Relaxed structures from a DFT study of AlH2(N(CH3)3) adsorbed on Al/Sc-terminated Al3Sc(111)

They can include metastable forms and reference structures, such as a clean host or a free molecule. Learned potentials proposed many of the starting structures, and made any amorphous part.

A slab (Al49C3H11NSc16), relaxed in rev-vdW-DF2 with the first 32 atoms held:
80
Lattice="11.5808 0 0 -5.7904 10.0292 0 0 0 27.5" pbc="T T F"
Sc 0 0 6
Al 2.895 0 6
Sc 5.79 0 6
Al 8.686 0 6
Al -1.448 2.507 6
Al 1.448 2.507 6
Al 4.343 2.507 6
Al 7.238 2.507 6
Sc -2.895 5.015 6
Al 0 5.015 6
Sc 2.895 5.015 6
Al 5.79 5.015 6
Al -4.343 7.522 6
Al -1.448 7.522 6
Al 1.448 7.522 6
Al 4.343 7.522 6
Al 1.448 0.836 8.364
Al 4.343 0.836 8.364
Al 7.238 0.836 8.364
Al 10.133 0.836 8.364
Sc 0 3.343 8.364
Al 2.895 3.343 8.364
Sc 5.79 3.343 8.364
Al 8.686 3.343 8.364
Al -1.448 5.85 8.364
Al 1.448 5.85 8.364
Al 4.343 5.85 8.364
Al 7.238 5.85 8.364
Sc -2.895 8.358 8.364
Al 0 8.358 8.364
Sc 2.895 8.358 8.364
Al 5.79 8.358 8.364
Sc 2.899 1.666 10.707
Sc 8.678 1.674 10.719
Sc -0.005 6.682 10.726
Sc 5.787 6.686 10.722
Al 1.463 9.187 10.75
Al -0.004 1.696 10.757
Al 5.785 1.71 10.774
Al -1.442 4.161 10.751
Al 1.417 4.164 10.793
Al 4.349 4.171 10.777
Al 7.198 4.165 10.773
Al -2.898 6.716 10.769
Al 2.891 6.713 10.776
Al -4.316 9.175 10.763
Al -1.476 9.174 10.768
Al 4.305 9.174 10.77
Sc 5.79 10.026 13.044
Sc 5.79 0 13.052
Sc 2.889 5.018 13.139
Sc 8.683 5.013 13.054
Al -1.434 2.519 13.222
Al 1.439 2.479 13.175
Al 4.368 2.511 13.238
Al -0.037 4.987 13.239
Al 5.802 4.981 13.235
Al -1.456 7.521 13.236
Al 4.337 7.549 13.25
Al 1.487 7.57 13.171
Al 2.893 10.012 13.242
Al 7.225 2.511 13.268
Al -4.324 7.535 13.257
Al -2.896 9.999 13.253
H 2.943 5.086 15.209
Al 1.388 5.677 15.431
H 0.403 2.641 15.889
H 1.137 6.997 16.319
H 2.106 2.782 16.409
H -1.193 4.32 16.476
C 1.063 2.95 16.712
N 0.856 4.388 16.998
C -0.571 4.628 17.328
H -0.723 5.699 17.518
H 0.834 2.348 17.609
H 2.76 4.602 17.895
C 1.706 4.779 18.15
H -0.857 4.047 18.222
H 1.561 5.844 18.364
H 1.439 4.178 19.036

A slab (Al49C3H11NSc16), relaxed in rev-vdW-DF2 with the first 32 atoms held:
80
Lattice="11.5808 0 0 -5.7904 10.0292 0 0 0 27.5" pbc="T T F"
Sc 0 0 6
Al 2.895 0 6
Sc 5.79 0 6
Al 8.686 0 6
Al -1.448 2.507 6
Al 1.448 2.507 6
Al 4.343 2.507 6
Al 7.238 2.507 6
Sc -2.895 5.015 6
Al 0 5.015 6
Sc 2.895 5.015 6
Al 5.79 5.015 6
Al -4.343 7.522 6
Al -1.448 7.522 6
Al 1.448 7.522 6
Al 4.343 7.522 6
Al 1.448 0.836 8.364
Al 4.343 0.836 8.364
Al 7.238 0.836 8.364
Al 10.133 0.836 8.364
Sc 0 3.343 8.364
Al 2.895 3.343 8.364
Sc 5.79 3.343 8.364
Al 8.686 3.343 8.364
Al -1.448 5.85 8.364
Al 1.448 5.85 8.364
Al 4.343 5.85 8.364
Al 7.238 5.85 8.364
Sc -2.895 8.358 8.364
Al 0 8.358 8.364
Sc 2.895 8.358 8.364
Al 5.79 8.358 8.364
Sc 2.901 1.671 10.707
Sc 8.687 1.679 10.725
Sc -0.007 6.692 10.719
Sc 5.788 6.69 10.722
Al 1.461 9.184 10.749
Al -0.003 1.706 10.793
Al 5.793 1.707 10.768
Al -1.429 4.183 10.751
Al 1.424 4.17 10.757
Al 4.372 4.166 10.763
Al 7.211 4.167 10.769
Al -2.903 6.729 10.773
Al 2.893 6.729 10.77
Al -4.334 9.193 10.778
Al -1.484 9.18 10.774
Al 4.318 9.184 10.777
Sc 2.897 5.017 13.044
Sc 5.79 0.001 13.052
Sc 11.574 0.006 13.142
Sc -2.896 5.019 13.054
Al 1.468 2.529 13.178
Al 7.234 2.515 13.236
Al -1.444 2.554 13.238
Al -0.004 4.998 13.219
Al -4.309 7.53 13.236
Al 1.461 7.533 13.242
Al -2.886 10.006 13.239
Al 2.872 9.972 13.168
Al 4.368 2.524 13.253
Al 5.788 4.992 13.257
Al -1.458 7.532 13.268
Al 4.317 7.514 13.252
H 5.755 9.968 15.213
Al 10.235 0.966 15.43
H 0.666 3.445 15.881
H 8.98 0.488 16.319
H 1.484 1.94 16.385
H -1.607 3.859 16.493
C 0.776 2.719 16.699
N -0.538 2.104 16.996
C -1.515 3.167 17.342
H 9.087 2.708 17.54
H 1.164 3.235 17.595
H 0.333 0.388 17.876
C -0.39 1.172 18.141
H -1.174 3.72 18.234
H 10.221 0.708 18.359
H -0.028 1.719 19.028

A slab (Al49C3H11NSc16), relaxed in rev-vdW-DF2 with the first 32 atoms held:
80
Lattice="11.5808 0 0 -5.7904 10.0292 0 0 0 27.5" pbc="T T F"
Sc 0 0 6
Al 2.895 0 6
Sc 5.79 0 6
Al 8.686 0 6
Al -1.448 2.507 6
Al 1.448 2.507 6
Al 4.343 2.507 6
Al 7.238 2.507 6
Sc -2.895 5.015 6
Al 0 5.015 6
Sc 2.895 5.015 6
Al 5.79 5.015 6
Al -4.343 7.522 6
Al -1.448 7.522 6
Al 1.448 7.522 6
Al 4.343 7.522 6
Al 1.448 0.836 8.364
Al 4.343 0.836 8.364
Al 7.238 0.836 8.364
Al 10.133 0.836 8.364
Sc 0 3.343 8.364
Al 2.895 3.343 8.364
Sc 5.79 3.343 8.364
Al 8.686 3.343 8.364
Al -1.448 5.85 8.364
Al 1.448 5.85 8.364
Al 4.343 5.85 8.364
Al 7.238 5.85 8.364
Sc -2.895 8.358 8.364
Al 0 8.358 8.364
Sc 2.895 8.358 8.364
Al 5.79 8.358 8.364
Sc 2.885 1.681 10.729
Sc 8.678 1.673 10.722
Sc -0.007 6.696 10.709
Sc 5.786 6.69 10.72
Al -0.019 1.699 10.762
Al 5.788 1.7 10.754
Al -1.437 4.17 10.757
Al 1.406 4.169 10.79
Al 4.354 4.179 10.76
Al 7.194 4.161 10.776
Al -2.899 6.723 10.768
Al 2.888 6.708 10.777
Al -4.326 9.185 10.764
Al -1.485 9.18 10.767
Al 1.468 9.181 10.762
Al 4.307 9.174 10.773
Sc 5.788 0.001 13.045
Al 4.403 2.526 13.141
Sc 2.886 5.006 13.125
Sc 8.682 5.014 13.056
Sc 5.784 10.025 13.055
Al 1.454 2.45 13.242
Al -1.424 2.529 13.224
Al -0.033 5.033 13.199
Al 5.795 4.989 13.239
Al 4.327 7.543 13.246
Al 1.459 7.551 13.219
Al -2.905 9.992 13.229
Al 7.232 2.511 13.267
Al -4.331 7.534 13.255
Al -1.468 7.533 13.251
Al 2.887 10.006 13.25
H 2.862 5.096 15.185
Al 1.63 3.981 15.43
H 3.868 1.694 15.862
H 4.556 3.273 16.333
H 0.356 4.351 16.337
H 1.655 1.081 16.524
C 3.929 2.436 16.67
N 2.57 2.93 16.99
C 1.702 1.788 17.365
H 4.382 1.966 17.561
H 0.691 2.158 17.581
H 3.299 4.728 17.834
C 2.656 3.885 18.122
H 2.109 1.276 18.254
H 1.652 4.262 18.355
H 3.083 3.385 19.007

A slab (Al49C3H11NSc16), relaxed in rev-vdW-DF2 with the first 32 atoms held:
80
Lattice="11.5808 0 0 -5.7904 10.0292 0 0 0 27.5" pbc="T T F"
Sc 0 0 6
Al 2.895 0 6
Sc 5.79 0 6
Al 8.686 0 6
Al -1.448 2.507 6
Al 1.448 2.507 6
Al 4.343 2.507 6
Al 7.238 2.507 6
Sc -2.895 5.015 6
Al 0 5.015 6
Sc 2.895 5.015 6
Al 5.79 5.015 6
Al -4.343 7.522 6
Al -1.448 7.522 6
Al 1.448 7.522 6
Al 4.343 7.522 6
Al 1.448 0.836 8.364
Al 4.343 0.836 8.364
Al 7.238 0.836 8.364
Al 10.133 0.836 8.364
Sc 0 3.343 8.364
Al 2.895 3.343 8.364
Sc 5.79 3.343 8.364
Al 8.686 3.343 8.364
Al -1.448 5.85 8.364
Al 1.448 5.85 8.364
Al 4.343 5.85 8.364
Al 7.238 5.85 8.364
Sc -2.895 8.358 8.364
Al 0 8.358 8.364
Sc 2.895 8.358 8.364
Al 5.79 8.358 8.364
Sc 2.888 1.673 10.722
Sc 8.675 1.681 10.73
Sc -0.004 6.69 10.72
Sc 5.783 6.697 10.708
Al -0.003 1.7 10.755
Al 5.771 1.7 10.762
Al -1.437 4.179 10.761
Al 1.403 4.161 10.776
Al 4.352 4.17 10.756
Al 7.196 4.169 10.79
Al -2.903 6.708 10.778
Al 2.891 6.723 10.768
Al -4.323 9.182 10.763
Al -1.484 9.174 10.773
Al 1.464 9.185 10.764
Al 4.305 9.181 10.768
Sc 11.578 0.001 13.046
Al -1.387 2.526 13.144
Sc 2.89 5.015 13.055
Sc 8.675 5.006 13.126
Sc -0.007 10.025 13.055
Al 4.365 2.53 13.224
Al 7.243 2.451 13.245
Al 0.004 4.989 13.24
Al 5.755 5.035 13.194
Al -1.464 7.544 13.246
Al -4.332 7.552 13.219
Al 2.884 9.992 13.229
Al 1.441 2.512 13.267
Al 1.458 7.535 13.256
Al 4.322 7.534 13.251
Al -2.904 10.006 13.25
H -2.931 5.094 15.187
Al 7.396 4.002 15.426
H 9.569 1.662 15.87
H -1.282 3.222 16.345
H 6.124 4.397 16.327
H 7.338 1.109 16.529
C 9.647 2.402 16.679
N 8.302 2.933 16.993
C 7.401 1.816 17.368
H 10.085 1.92 17.57
H 6.4 2.214 17.58
H -2.504 4.712 17.837
C 8.408 3.889 18.123
H 7.792 1.295 18.259
H 7.415 4.295 18.35
H 8.816 3.379 19.012

A slab (Al49C3H11NSc16), relaxed in rev-vdW-DF2 with the first 32 atoms held:
80
Lattice="11.5808 0 0 -5.7904 10.0292 0 0 0 27.5" pbc="T T F"
Sc 0 0 6
Al 2.895 0 6
Sc 5.79 0 6
Al 8.686 0 6
Al -1.448 2.507 6
Al 1.448 2.507 6
Al 4.343 2.507 6
Al 7.238 2.507 6
Sc -2.895 5.015 6
Al 0 5.015 6
Sc 2.895 5.015 6
Al 5.79 5.015 6
Al -4.343 7.522 6
Al -1.448 7.522 6
Al 1.448 7.522 6
Al 4.343 7.522 6
Al 1.448 0.836 8.364
Al 4.343 0.836 8.364
Al 7.238 0.836 8.364
Al 10.133 0.836 8.364
Sc 0 3.343 8.364
Al 2.895 3.343 8.364
Sc 5.79 3.343 8.364
Al 8.686 3.343 8.364
Al -1.448 5.85 8.364
Al 1.448 5.85 8.364
Al 4.343 5.85 8.364
Al 7.238 5.85 8.364
Sc -2.895 8.358 8.364
Al 0 8.358 8.364
Sc 2.895 8.358 8.364
Al 5.79 8.358 8.364
Sc 2.899 1.666 10.706
Sc 8.679 1.674 10.719
Sc -0.005 6.681 10.726
Sc 5.787 6.686 10.722
Al -0.004 1.695 10.756
Al 5.785 1.709 10.774
Al -1.441 4.16 10.751
Al 1.417 4.164 10.791
Al 4.35 4.17 10.776
Al 7.199 4.164 10.773
Al -2.897 6.715 10.769
Al 2.892 6.713 10.776
Al -4.316 9.174 10.763
Al -1.476 9.173 10.768
Al 1.464 9.186 10.751
Al 4.306 9.174 10.769
Sc 5.791 10.026 13.043
Sc 5.791 -0.001 13.053
Sc 2.89 5.019 13.136
Sc 8.683 5.012 13.055
Al -1.433 2.518 13.223
Al 1.44 2.479 13.17
Al 4.369 2.511 13.236
Al -0.037 4.984 13.236
Al 5.803 4.981 13.234
Al -1.457 7.521 13.237
Al 4.338 7.549 13.248
Al 1.487 7.568 13.175
Al 2.894 10.011 13.243
Al 7.226 2.511 13.268
Al -4.324 7.535 13.257
Al -2.896 9.999 13.252
H 2.953 5.095 15.203
Al 1.384 5.645 15.432
H 0.512 2.565 15.879
H 1.102 6.952 16.329
H 2.21 2.775 16.39
H -1.145 4.18 16.464
C 1.163 2.899 16.698
N 0.898 4.327 16.991
C -0.537 4.507 17.319
H -0.733 5.57 17.516
H 0.963 2.285 17.595
H 2.791 4.613 17.891
C 1.731 4.745 18.146
H -0.801 3.91 18.209
H 1.543 5.803 18.366
H 1.487 4.129 19.028
